Relaxed structures: P63/mmc LaSeF(0001) on Pnma SrV2O6(100)

6 cells of LaSeF(0001) on 2 of SrV2O6(100), with [01-10] along [010]; the film is strained by +0.1% and −0.6% in the plane and +0.2% along its normal. The learned potential PET-MAD placed the film on the substrate, for up to three pairs of terminations. DFT then relaxed up to 6 Å on each side of the interface, with the rest of the substrate held and the rest of the film rigid, and the same atoms of each slab alone.

The interface (30 F, 30 La, 96 O, 30 Se, 16 Sr and 32 V atoms), relaxed in r2SCAN+rVV10:
234
Lattice="7.2916 0 0 0 12.5364 0 0 0 56" pbc="T T F"
O 2.731 7.79 6.577
O 6.376 7.79 6.577
V 2.733 8.053 8.126
V 6.379 8.053 8.126
O 2.732 9.717 8.42
O 6.378 9.717 8.42
O 0.909 7.604 8.552
O 4.555 7.604 8.552
O 2.734 0.281 9.191
O 6.38 0.281 9.191
Sr 0.91 11.001 9.515
Sr 4.555 11.001 9.515
O 2.733 7.029 10.005
O 6.379 7.029 10.005
O 2.738 2.771 10.214
O 6.384 2.771 10.214
V 0.913 7.399 10.467
V 4.559 7.399 10.467
V 2.734 1.184 10.582
V 6.38 1.184 10.582
O 0.911 0.877 11.105
O 4.557 0.877 11.105
O 0.915 8.892 11.061
O 4.561 8.892 11.061
O 2.733 11.16 11.351
O 6.379 11.16 11.351
Sr 2.733 4.689 11.825
Sr 6.379 4.689 11.825
O 0.912 6.295 11.786
O 4.558 6.295 11.786
O 2.733 1.16 12.66
O 6.379 1.16 12.66
O 0.911 3.212 12.756
O 4.557 3.212 12.756
V 0.909 1.587 13.019
V 4.555 1.587 13.019
V 2.734 10.917 12.983
V 6.379 10.917 12.983
O 2.735 9.302 13.304
O 6.381 9.302 13.304
O 0.912 11.394 13.311
O 4.557 11.394 13.311
O 2.734 5.989 13.982
O 6.38 5.989 13.982
Sr 0.911 7.787 14.253
Sr 4.557 7.787 14.253
O 0.911 1.328 14.668
O 4.557 1.328 14.668
O 2.734 11.711 14.863
O 6.38 11.711 14.863
O 2.734 3.578 15.082
O 6.38 3.578 15.082
V 0.911 11.422 15.345
V 4.557 11.422 15.345
V 2.734 5.154 15.454
V 6.38 5.154 15.454
O 0.911 9.846 15.717
O 4.557 9.846 15.717
O 0.911 5.443 15.935
O 4.557 5.443 15.935
O 2.734 7.596 16.131
O 6.38 7.596 16.131
Sr 2.734 1.518 16.546
Sr 6.38 1.518 16.546
O 0.911 12.257 16.817
O 4.557 12.257 16.817
O 2.734 5.152 17.502
O 6.38 5.152 17.502
O 0.911 3.062 17.551
O 4.557 3.062 17.551
V 0.911 4.686 17.846
V 4.557 4.686 17.846
V 2.734 7.85 17.784
V 6.38 7.85 17.784
O 0.911 7.384 18.129
O 4.557 7.384 18.129
O 2.734 9.475 18.079
O 6.38 9.475 18.079
O 2.734 0.279 18.813
O 6.38 0.279 18.813
Sr 0.911 11.018 19.084
Sr 4.557 11.018 19.084
O 0.911 4.941 19.499
O 4.557 4.941 19.499
O 2.734 7.093 19.695
O 6.38 7.093 19.695
O 2.734 2.69 19.913
O 6.38 2.69 19.913
V 0.911 7.383 20.176
V 4.557 7.383 20.176
V 2.734 1.114 20.285
V 6.38 1.114 20.285
O 0.911 8.958 20.548
O 4.557 8.958 20.548
O 0.911 0.825 20.767
O 4.557 0.825 20.767
O 2.734 11.209 20.963
O 6.38 11.209 20.963
Sr 2.734 4.75 21.377
Sr 6.38 4.75 21.377
O 0.911 6.547 21.649
O 4.557 6.547 21.649
O 2.737 1.177 22.315
O 6.377 1.185 22.325
O 0.914 3.285 22.353
O 4.552 3.28 22.372
V 0.913 1.655 22.637
V 4.554 1.653 22.636
V 2.719 10.9 22.597
V 6.392 10.895 22.598
O 2.611 9.273 22.835
O 6.494 9.27 22.84
O 4.557 11.225 22.972
O 0.909 11.41 22.956
Sr 4.539 7.972 23.677
Sr 0.92 7.718 23.932
O 2.853 6.266 24.181
O 6.246 6.386 24.242
O 0.931 1.429 24.271
O 4.537 1.358 24.274
O 2.75 11.609 24.497
O 6.364 11.61 24.504
O 6.275 3.78 24.838
O 2.847 3.713 24.912
V 0.912 11.267 24.968
V 4.554 11.308 25.046
O 0.921 9.704 25.414
V 2.759 5.196 25.536
V 6.38 5.238 25.522
O 4.548 9.741 25.464
O 0.929 5.606 25.872
Sr 6.377 1.474 26.003
Sr 2.721 1.453 26.092
O 4.523 5.568 26.132
O 0.926 12.228 26.299
O 4.554 12.253 26.429
O 0.874 3.014 26.792
O 6.377 5.007 27.466
V 0.872 4.454 27.597
O 4.725 2.887 27.694
O 2.696 4.846 27.676
V 4.535 4.548 27.757
Se 0.778 1.042 28.748
Se 0.767 7.146 29.071
Se 0.377 11.291 29.168
O 0.735 3.817 29.276
O 4.66 4.962 29.546
La 5.932 3.06 30.421
F 3.415 2.579 30.539
La 2.259 4.997 30.632
F 3.479 7.315 30.567
F 3.34 11.198 30.636
F 6.659 9.164 30.89
La 5.778 6.895 31.021
La 1.873 9.091 30.974
F 6.532 0.855 31.179
F 7.01 4.959 31.229
La 1.962 0.728 31.328
La 5.619 11.246 31.354
Se 0.852 2.843 33.049
Se 4.402 4.912 33.013
Se 0.859 7.096 33.056
Se 4.365 9.085 33.078
Se 0.789 11.144 33.131
Se 4.343 0.714 33.19
F 1.989 0.74 35.147
La 6.853 0.741 35.145
La 3.208 2.83 35.145
F 5.634 2.829 35.147
F 1.989 4.919 35.147
La 6.853 4.919 35.145
La 3.208 7.009 35.145
F 5.634 7.008 35.147
F 1.989 9.098 35.147
La 6.853 9.098 35.145
La 3.208 11.188 35.145
F 5.634 11.187 35.147
Se 4.419 0.741 37.198
Se 0.773 2.83 37.198
Se 4.419 4.92 37.198
Se 0.773 7.009 37.198
Se 4.419 9.098 37.198
Se 0.773 11.188 37.198
F 6.848 0.74 39.25
F 3.202 2.829 39.25
F 6.848 4.918 39.25
F 3.202 7.008 39.25
F 6.848 9.097 39.25
F 3.202 11.187 39.25
La 1.983 0.738 39.252
La 5.628 2.827 39.252
La 1.983 4.917 39.252
La 5.628 7.006 39.252
La 1.983 9.095 39.252
La 5.628 11.185 39.252
Se 4.422 0.738 41.303
Se 0.777 2.827 41.303
Se 4.422 4.916 41.303
Se 0.777 7.006 41.303
Se 4.422 9.095 41.303
Se 0.777 11.185 41.303
F 1.989 0.74 43.356
La 6.853 0.741 43.355
La 3.208 2.83 43.355
F 5.634 2.829 43.356
F 1.989 4.919 43.356
La 6.853 4.919 43.355
La 3.208 7.009 43.355
F 5.634 7.008 43.356
F 1.989 9.098 43.356
La 6.853 9.098 43.355
La 3.208 11.188 43.355
F 5.634 11.187 43.356
Se 4.495 0.739 45.388
Se 0.688 2.83 45.428
Se 4.495 4.918 45.388
Se 0.688 7.009 45.428
Se 4.495 9.097 45.388
Se 0.688 11.187 45.428
La 2.094 0.737 47.256
La 2.094 4.916 47.256
La 2.094 9.095 47.256
F 3.093 2.826 47.357
F 3.093 7.005 47.357
F 3.093 11.183 47.357
La 5.52 2.822 47.715
La 5.52 7.001 47.715
La 5.52 11.179 47.715
F 7.156 0.739 48.02
F 7.156 4.918 48.02
F 7.156 9.097 48.02
Se 4.247 0.735 49.298
Se 4.247 4.913 49.298
Se 4.247 9.092 49.298

The strained slab of P63/mmc LaSeF(0001) alone (30 F, 30 La and 30 Se atoms), relaxed in r2SCAN+rVV10:
90
Lattice="7.2916 0 0 0 12.5364 0 0 0 33.6" pbc="T T F"
Se 0.593 2.809 6.753
Se 0.594 6.99 6.753
Se 0.593 11.169 6.753
F 3.467 2.816 8.043
F 3.467 6.987 8.044
F 3.467 11.16 8.042
La 1.829 0.722 8.39
La 1.832 4.9 8.389
La 1.832 9.08 8.389
F 6.688 0.721 8.673
F 6.689 4.9 8.677
F 6.689 9.079 8.675
La 5.695 2.811 8.763
La 5.696 6.989 8.763
La 5.695 11.168 8.763
Se 4.286 0.722 10.609
Se 4.288 4.9 10.611
Se 4.288 9.079 10.611
Se 0.81 2.811 10.653
Se 0.811 6.99 10.653
Se 0.81 11.169 10.653
F 1.952 0.722 12.698
La 6.817 0.723 12.697
La 3.171 2.812 12.697
F 5.598 2.812 12.698
F 1.952 4.901 12.698
La 6.817 4.902 12.697
La 3.171 6.991 12.697
F 5.598 6.99 12.698
F 1.952 9.08 12.698
La 6.817 9.08 12.697
La 3.171 11.17 12.697
F 5.598 11.169 12.698
Se 4.382 0.723 14.749
Se 0.737 2.812 14.749
Se 4.382 4.902 14.749
Se 0.737 6.991 14.749
Se 4.382 9.081 14.749
Se 0.737 11.17 14.749
La 1.946 0.72 16.803
F 6.811 0.722 16.801
F 3.166 2.811 16.801
La 5.592 2.809 16.803
La 1.946 4.899 16.803
F 6.811 4.9 16.801
F 3.166 6.99 16.801
La 5.592 6.988 16.803
La 1.946 9.078 16.803
F 6.811 9.079 16.801
F 3.166 11.169 16.801
La 5.592 11.167 16.803
Se 4.386 0.72 18.855
Se 0.74 2.809 18.855
Se 4.386 4.899 18.855
Se 0.74 6.988 18.855
Se 4.386 9.077 18.855
Se 0.74 11.167 18.855
F 1.952 0.722 20.908
La 6.817 0.723 20.907
La 3.171 2.812 20.907
F 5.598 2.812 20.908
F 1.952 4.901 20.908
La 6.817 4.902 20.907
La 3.171 6.991 20.907
F 5.598 6.99 20.908
F 1.952 9.08 20.908
La 6.817 9.08 20.907
La 3.171 11.17 20.907
F 5.598 11.169 20.908
Se 4.458 0.722 22.939
Se 4.458 4.9 22.939
Se 4.458 9.079 22.939
Se 0.651 2.812 22.98
Se 0.651 6.991 22.98
Se 0.651 11.169 22.98
La 2.057 0.719 24.807
La 2.057 4.898 24.807
La 2.057 9.077 24.807
F 3.057 2.808 24.909
F 3.057 6.987 24.909
F 3.057 11.165 24.909
La 5.483 2.804 25.266
La 5.483 6.983 25.266
La 5.483 11.162 25.266
F 7.119 0.721 25.571
F 7.119 4.9 25.571
F 7.119 9.079 25.571
Se 4.21 0.717 26.85
Se 4.21 4.896 26.85
Se 4.21 9.074 26.85

The interface (30 F, 30 La, 96 O, 30 Se, 16 Sr and 32 V atoms), relaxed in r2SCAN+rVV10:
234
Lattice="7.2916 0 0 0 12.5364 0 0 0 60.48" pbc="T T F"
O 2.731 7.79 7.656
O 6.376 7.79 7.656
V 2.733 8.053 9.205
V 6.379 8.053 9.205
O 2.732 9.717 9.499
O 6.378 9.717 9.499
O 0.909 7.604 9.631
O 4.555 7.604 9.631
O 2.734 0.281 10.27
O 6.38 0.281 10.27
Sr 0.91 11.001 10.595
Sr 4.555 11.001 10.595
O 2.733 7.029 11.084
O 6.379 7.029 11.084
O 2.738 2.771 11.293
O 6.384 2.771 11.293
V 0.913 7.399 11.546
V 4.559 7.399 11.546
V 2.734 1.184 11.661
V 6.38 1.184 11.661
O 0.915 8.892 12.141
O 4.561 8.892 12.141
O 0.911 0.877 12.184
O 4.557 0.877 12.184
O 2.733 11.16 12.43
O 6.379 11.16 12.43
Sr 2.733 4.689 12.905
Sr 6.379 4.689 12.905
O 0.912 6.295 12.866
O 4.558 6.295 12.866
O 2.733 1.16 13.739
O 6.379 1.16 13.739
O 0.911 3.212 13.836
O 4.557 3.212 13.836
V 0.909 1.587 14.098
V 4.555 1.587 14.098
V 2.734 10.917 14.063
V 6.379 10.917 14.063
O 2.735 9.302 14.384
O 6.381 9.302 14.384
O 0.912 11.394 14.39
O 4.557 11.394 14.39
O 2.734 5.989 15.061
O 6.38 5.989 15.061
Sr 0.911 7.787 15.332
Sr 4.557 7.787 15.332
O 0.911 1.328 15.747
O 4.557 1.328 15.747
O 2.734 11.711 15.943
O 6.38 11.711 15.943
O 2.734 3.578 16.161
O 6.38 3.578 16.161
V 0.911 11.422 16.424
V 4.557 11.422 16.424
V 2.734 5.154 16.533
V 6.38 5.154 16.533
O 0.911 9.846 16.796
O 4.557 9.846 16.796
O 0.911 5.443 17.015
O 4.557 5.443 17.015
O 2.734 7.596 17.21
O 6.38 7.596 17.21
Sr 2.734 1.518 17.625
Sr 6.38 1.518 17.625
O 0.911 12.257 17.896
O 4.557 12.257 17.896
O 0.911 3.062 18.63
O 4.557 3.062 18.63
O 2.734 5.152 18.581
O 6.38 5.152 18.581
V 0.911 4.686 18.925
V 4.557 4.686 18.925
V 2.734 7.85 18.863
V 6.38 7.85 18.863
O 0.911 7.384 19.208
O 4.557 7.384 19.208
O 2.734 9.475 19.159
O 6.38 9.475 19.159
O 2.734 0.279 19.892
O 6.38 0.279 19.892
Sr 0.911 11.018 20.164
Sr 4.557 11.018 20.164
O 0.911 4.941 20.578
O 4.557 4.941 20.578
O 2.734 7.093 20.774
O 6.38 7.093 20.774
O 2.734 2.69 20.993
O 6.38 2.69 20.993
V 0.911 7.383 21.255
V 4.557 7.383 21.255
V 2.734 1.114 21.365
V 6.38 1.114 21.365
O 0.911 8.958 21.628
O 4.557 8.958 21.628
O 0.911 0.825 21.846
O 4.557 0.825 21.846
O 2.734 11.209 22.042
O 6.38 11.209 22.042
Sr 2.734 4.75 22.457
Sr 6.38 4.75 22.457
O 0.911 6.547 22.728
O 4.557 6.547 22.728
O 2.735 1.121 23.408
O 6.38 1.122 23.414
O 0.912 3.23 23.398
O 4.558 3.232 23.401
V 0.913 1.615 23.73
V 4.556 1.616 23.73
V 2.733 11.008 23.693
V 6.383 11.009 23.694
O 2.725 9.378 23.974
O 6.392 9.38 23.977
O 0.911 11.444 24.069
O 4.558 11.429 24.07
Sr 0.915 7.936 24.812
Sr 4.558 7.956 24.787
O 2.747 6.324 25.046
O 6.374 6.328 25.038
O 0.923 1.399 25.38
O 4.547 1.397 25.38
O 2.736 3.69 25.621
O 6.384 3.695 25.628
O 2.735 11.696 25.645
O 6.379 11.699 25.654
V 0.915 11.378 26.15
V 4.553 11.377 26.152
V 2.738 5.153 26.286
V 6.386 5.163 26.282
O 0.915 9.79 26.507
O 4.553 9.79 26.509
O 0.919 5.473 26.805
O 4.559 5.46 26.813
Sr 6.382 1.48 27.117
Sr 2.733 1.52 27.159
O 0.922 12.277 27.551
O 4.546 12.276 27.555
O 2.74 4.842 28.211
O 6.385 4.914 28.209
O 0.871 2.811 28.293
O 4.603 2.807 28.318
V 0.896 4.449 28.583
V 4.577 4.45 28.58
O 0.932 4.755 30.169
O 4.579 4.787 30.168
F 2.635 2.583 30.788
F 2.558 7.078 30.829
F 2.574 11.144 30.864
La 2.767 4.859 31.847
La 2.834 0.661 32.029
La 2.81 9.052 31.984
Se 4.162 2.785 33.649
Se 4.153 6.955 33.638
Se 0.546 0.682 33.662
Se 0.555 4.866 33.717
Se 0.557 9.06 33.665
Se 4.211 11.119 33.663
F 3.009 0.682 35.723
La 5.425 0.694 35.718
La 1.767 2.79 35.722
F 6.62 2.77 35.713
F 3.022 4.87 35.746
La 5.433 4.87 35.687
La 1.768 6.949 35.719
F 6.62 6.968 35.707
La 5.424 9.042 35.714
F 3.009 9.052 35.737
La 1.762 11.134 35.739
F 6.624 11.137 35.719
Se 0.564 0.69 37.788
Se 4.209 2.779 37.788
Se 0.564 4.869 37.788
Se 4.209 6.958 37.788
Se 0.564 9.048 37.788
Se 4.209 11.137 37.788
La 2.994 0.693 39.84
F 5.421 0.693 39.841
F 1.776 2.782 39.841
La 6.64 2.782 39.84
La 2.994 4.872 39.84
F 5.421 4.871 39.841
F 1.776 6.961 39.841
La 6.64 6.961 39.84
La 2.994 9.051 39.84
F 5.421 9.05 39.841
F 1.776 11.14 39.841
La 6.64 11.14 39.84
Se 0.56 0.693 41.893
Se 4.206 2.783 41.893
Se 0.56 4.872 41.893
Se 4.206 6.962 41.893
Se 0.56 9.051 41.893
Se 4.206 11.14 41.893
F 2.989 0.692 43.944
La 5.416 0.69 43.946
La 1.77 2.78 43.946
F 6.635 2.781 43.944
F 2.989 4.871 43.944
La 5.416 4.869 43.946
La 1.77 6.958 43.946
F 6.635 6.96 43.944
F 2.989 9.05 43.944
La 5.416 9.048 43.946
La 1.77 11.137 43.946
F 6.635 11.139 43.944
Se 0.564 0.69 45.998
Se 4.209 2.779 45.998
Se 0.564 4.869 45.998
Se 4.209 6.958 45.998
Se 0.564 9.048 45.998
Se 4.209 11.137 45.998
La 3.009 0.69 48.049
F 1.751 2.781 48.031
La 3.009 4.869 48.049
F 1.751 6.96 48.031
La 3.009 9.048 48.049
F 1.751 11.139 48.031
F 5.449 0.69 48.067
La 6.635 2.78 48.071
F 5.449 4.869 48.067
La 6.635 6.959 48.071
F 5.449 9.048 48.067
La 6.635 11.137 48.071
Se 0.6 0.693 50.14
Se 4.21 2.778 50.073
Se 0.6 4.872 50.14
Se 4.21 6.957 50.073
Se 0.6 9.051 50.14
Se 4.21 11.136 50.073
La 2.027 2.78 51.741
La 2.027 6.959 51.741
La 2.027 11.138 51.741
F 2.34 0.69 52.861
F 2.34 4.868 52.861
F 2.34 9.047 52.861

The strained slab of P63/mmc LaSeF(0001) alone (30 F, 30 La and 30 Se atoms), relaxed in r2SCAN+rVV10:
90
Lattice="7.2916 0 0 0 12.5364 0 0 0 35.84" pbc="T T F"
F 2.509 2.795 6.921
F 2.509 6.974 6.921
F 2.509 11.153 6.921
La 2.783 0.706 8.066
La 2.783 4.885 8.066
La 2.783 9.063 8.066
Se 0.576 0.705 9.728
Se 4.202 2.795 9.665
Se 0.576 4.884 9.728
Se 4.202 6.974 9.665
Se 0.576 9.063 9.728
Se 4.202 11.153 9.665
F 6.633 2.795 11.748
F 6.633 6.974 11.748
F 6.633 11.153 11.748
F 3.039 0.706 11.757
La 5.45 0.706 11.765
La 1.778 2.795 11.773
F 3.039 4.885 11.757
La 5.45 4.885 11.765
La 1.778 6.974 11.773
F 3.039 9.063 11.757
La 5.45 9.063 11.765
La 1.778 11.153 11.773
Se 0.585 0.707 13.816
Se 4.23 2.796 13.816
Se 0.585 4.886 13.816
Se 4.23 6.975 13.816
Se 0.585 9.064 13.816
Se 4.23 11.154 13.816
La 3.016 0.71 15.868
F 5.442 0.709 15.869
F 1.797 2.799 15.869
La 6.661 2.799 15.868
La 3.016 4.888 15.868
F 5.442 4.888 15.869
F 1.797 6.977 15.869
La 6.661 6.978 15.868
La 3.016 9.067 15.868
F 5.442 9.067 15.869
F 1.797 11.156 15.869
La 6.661 11.157 15.868
Se 0.581 0.71 17.921
Se 4.227 2.799 17.921
Se 0.581 4.889 17.921
Se 4.227 6.978 17.921
Se 0.581 9.068 17.921
Se 4.227 11.157 17.921
F 3.01 0.709 19.972
La 5.437 0.707 19.974
La 1.791 2.796 19.974
F 6.656 2.798 19.972
F 3.01 4.887 19.972
La 5.437 4.886 19.974
La 1.791 6.975 19.974
F 6.656 6.977 19.972
F 3.01 9.066 19.972
La 5.437 9.065 19.974
La 1.791 11.154 19.974
F 6.656 11.156 19.972
Se 0.585 0.707 22.026
Se 4.23 2.796 22.026
Se 0.585 4.886 22.026
Se 4.23 6.975 22.026
Se 0.585 9.064 22.026
Se 4.23 11.154 22.026
La 3.03 0.707 24.077
F 5.47 0.707 24.095
F 1.773 2.798 24.06
La 6.656 2.796 24.099
La 3.03 4.886 24.077
F 5.47 4.886 24.095
F 1.773 6.976 24.06
La 6.656 6.975 24.099
La 3.03 9.065 24.077
F 5.47 9.065 24.095
F 1.773 11.155 24.06
La 6.656 11.154 24.099
Se 4.231 2.795 26.102
Se 4.231 6.973 26.102
Se 4.231 11.152 26.102
Se 0.621 0.71 26.168
Se 0.621 4.888 26.168
Se 0.621 9.067 26.168
La 2.048 2.797 27.769
La 2.048 6.976 27.769
La 2.048 11.154 27.769
F 2.361 0.706 28.889
F 2.361 4.885 28.889
F 2.361 9.064 28.889
